Relaxed structures: Pm-3m PrHg(110) on Fm-3m Au(111)

4 cells of PrHg(110) on 11 of Au(111), with [001] along [2-31]; the film is strained by +1.8% and −4.5% in the plane and +1.3% along its normal. The learned potential PET-MAD placed the film on the substrate, for up to three pairs of terminations. DFT then relaxed up to 6 Å on each side of the interface, with the rest of the substrate held and the rest of the film rigid, and the same atoms of each slab alone.

The interface (55 Au, 20 Hg and 20 Pr atoms), relaxed in r2SCAN+rVV10:
95
Lattice="-1.4537 7.5535 0 -10.1757 -2.5178 0 0 0 38.4" pbc="T T F"
Au -10.174 -0.842 7.348
Au -7.267 -0.842 7.348
Au -4.36 -0.842 7.348
Au -8.721 1.676 7.348
Au -5.813 1.676 7.348
Au -2.906 1.676 7.348
Au -10.174 4.194 7.348
Au -7.267 4.194 7.348
Au -4.36 4.194 7.348
Au -1.452 4.194 7.348
Au -2.906 6.712 7.348
Au -8.722 -0.004 9.776
Au -5.814 -0.004 9.776
Au -2.907 -0.004 9.776
Au -10.176 2.514 9.776
Au -7.268 2.514 9.776
Au -4.361 2.514 9.776
Au -1.454 2.514 9.776
Au -8.722 5.032 9.776
Au -5.814 5.032 9.776
Au -2.907 5.032 9.776
Au -1.454 7.549 9.776
Au -8.722 -1.679 12.147
Au -10.176 0.839 12.147
Au -7.268 0.839 12.147
Au -4.361 0.839 12.147
Au -1.454 0.839 12.147
Au -8.722 3.357 12.147
Au -5.815 3.357 12.147
Au -2.907 3.357 12.147
Au -7.268 5.875 12.147
Au -4.361 5.875 12.147
Au -1.454 5.875 12.147
Au -10.105 -0.907 14.423
Au -1.494 4.26 14.417
Au -4.322 -0.851 14.531
Au -7.235 -0.745 14.484
Au -10.209 4.141 14.488
Au -7.276 4.21 14.498
Au -4.373 4.164 14.499
Au -8.749 1.665 14.585
Au -5.796 1.685 14.576
Au -2.915 1.67 14.607
Au -2.932 6.73 14.617
Au -1.081 2.729 16.617
Au -8.92 5.16 16.726
Au -5.703 -0.293 17.02
Au -7.386 2.658 16.978
Au -2.968 4.671 16.97
Au -5.746 4.843 16.968
Au -2.818 -0.202 17.135
Au -0.069 0.217 17.078
Au -8.536 0.185 17.203
Au -4.467 2.195 17.157
Au -10.301 2.781 17.171
Pr -2.052 2.112 19.226
Pr -7.784 4.672 19.364
Pr -6.628 1.088 19.501
Pr -2.289 6.075 19.48
Hg -9.087 -1.299 19.697
Hg -4.706 3.782 19.671
Hg -3.929 -0.589 19.8
Hg -9.721 1.927 19.848
Hg -6.605 -0.731 22.277
Pr -4.077 1.611 22.283
Pr -9.922 4.108 22.3
Hg -2.227 4.304 22.252
Hg -1.441 -0.065 22.416
Pr -9.744 0.121 22.359
Hg -7.254 2.458 22.407
Pr -5.373 5.173 22.356
Hg -9.069 -1.723 25.098
Hg -3.981 -0.464 25.098
Pr -6.888 0.795 25.098
Hg -9.796 2.054 25.098
Pr -1.8 2.054 25.098
Hg -4.708 3.313 25.098
Pr -7.615 4.571 25.098
Pr -2.527 5.83 25.098
Pr -9.435 0.162 27.797
Pr -4.347 1.421 27.797
Pr -10.162 3.939 27.797
Pr -5.074 5.198 27.797
Hg -6.528 -1.085 28.208
Hg -1.44 0.174 28.208
Hg -7.254 2.691 28.208
Hg -2.167 3.95 28.208
Hg -9.071 -1.717 30.503
Hg -3.983 -0.458 30.503
Hg -9.797 2.06 30.503
Hg -4.71 3.319 30.503
Pr -6.891 0.798 30.876
Pr -1.803 2.057 30.876
Pr -7.618 4.575 30.876
Pr -2.53 5.834 30.876

The strained slab of Pm-3m PrHg(110) alone (20 Hg and 20 Pr atoms), relaxed in r2SCAN+rVV10:
40
Lattice="-1.4537 7.5535 0 -10.1757 -2.5178 0 0 0 25.6" pbc="T T F"
Pr -6.739 0.987 7.16
Pr -2.379 6.022 7.162
Hg -9.077 -1.372 7.274
Hg -4.716 3.664 7.273
Pr -1.947 2.103 7.383
Pr -7.761 4.621 7.381
Hg -3.973 -0.546 7.494
Hg -9.787 1.972 7.493
Hg -6.536 -0.805 9.785
Hg -2.175 4.23 9.787
Hg -1.514 -0.054 9.934
Hg -7.328 2.464 9.931
Pr -9.597 0.1 10.087
Pr -4.241 1.555 10.055
Pr -10.055 4.073 10.054
Pr -5.237 5.135 10.087
Hg -9.075 -1.72 12.766
Hg -3.987 -0.461 12.766
Pr -6.894 0.798 12.766
Hg -9.801 2.057 12.766
Pr -1.806 2.057 12.766
Hg -4.714 3.316 12.766
Pr -7.621 4.575 12.766
Pr -2.533 5.834 12.766
Pr -9.441 0.166 15.465
Pr -4.353 1.425 15.465
Pr -10.167 3.943 15.465
Pr -5.08 5.202 15.465
Hg -6.533 -1.082 15.876
Hg -1.446 0.177 15.876
Hg -7.26 2.695 15.876
Hg -2.172 3.954 15.876
Hg -9.076 -1.713 18.171
Hg -3.989 -0.454 18.171
Hg -9.803 2.063 18.171
Hg -4.715 3.322 18.171
Pr -6.897 0.802 18.544
Pr -1.809 2.061 18.544
Pr -7.624 4.578 18.544
Pr -2.536 5.837 18.544
